Relaxed point defects in TiB (Pnma)

Each is one defect in a periodic cell, named by the atoms that it adds and removes. Nearby atoms may have rearranged, and its site needn't be the most stable one. Unless it was free, the lattice is the bulk crystal's, which may come from another functional.

One interstitial O atom (B32OTi32), relaxed in r2SCAN with the lattice free:
65
Lattice="-0.0331 0 9.1984 6.0851 6.0956 4.5773 -6.0851 6.0956 -4.5773" pbc="T T T"
Ti -4.089 5.351 -1.699
O -2.558 6.845 -1.418
Ti -1.077 2.272 -0.562
Ti -1.133 5.362 -0.594
Ti -1.133 8.328 -0.594
B -2.868 3.817 -0.431
B -3.014 6.845 -0.072
B -3.279 5.28 0.586
Ti -5.114 6.845 0.625
B -3.279 8.41 0.586
B -0.161 2.269 1.848
Ti -1.962 3.774 1.755
B -0.172 5.313 1.824
Ti -1.942 6.845 1.823
B -0.172 8.378 1.824
Ti -1.962 9.916 1.755
B -0.161 11.421 1.848
B 0.198 3.785 2.737
B 0.207 6.845 2.736
B 0.198 9.905 2.737
B 0.206 0.749 2.753
Ti 1.968 5.318 2.844
Ti 1.968 8.372 2.844
Ti 1.996 2.244 2.878
Ti -4.157 5.306 2.87
Ti -1.098 2.277 4.025
Ti -1.075 5.287 3.993
Ti 5.009 5.323 4.016
Ti -1.075 8.403 3.993
B -2.881 3.788 4.138
B 3.217 3.778 4.147
B -2.896 6.845 4.08
B 3.224 6.845 4.128
B -3.235 5.322 5.023
B 2.859 5.324 5.032
B -3.235 8.368 5.023
B 2.859 8.367 5.032
Ti -5.037 6.845 5.15
Ti 1.085 6.845 5.131
Ti 1.053 3.804 5.162
Ti 1.053 9.886 5.162
Ti -1.856 6.845 6.092
Ti -1.986 3.776 6.308
Ti 4.133 6.845 6.301
Ti -1.986 9.914 6.308
B -0.19 5.319 6.435
B -0.19 8.371 6.435
B -0.224 2.279 6.456
B -0.224 11.411 6.456
B 0.211 6.845 7.314
B 0.142 0.749 7.369
Ti 1.928 2.288 7.447
B 0.146 3.808 7.352
Ti 1.953 5.32 7.447
Ti 1.953 8.37 7.447
B 0.146 9.882 7.352
Ti 4.988 5.317 8.602
B 3.204 3.807 8.715
B 3.203 6.845 8.728
B 2.831 5.325 9.628
B 2.831 8.365 9.628
Ti 1.053 3.796 9.748
Ti 1.026 6.845 9.726
Ti 1.053 9.894 9.748
Ti 4.087 6.845 10.916
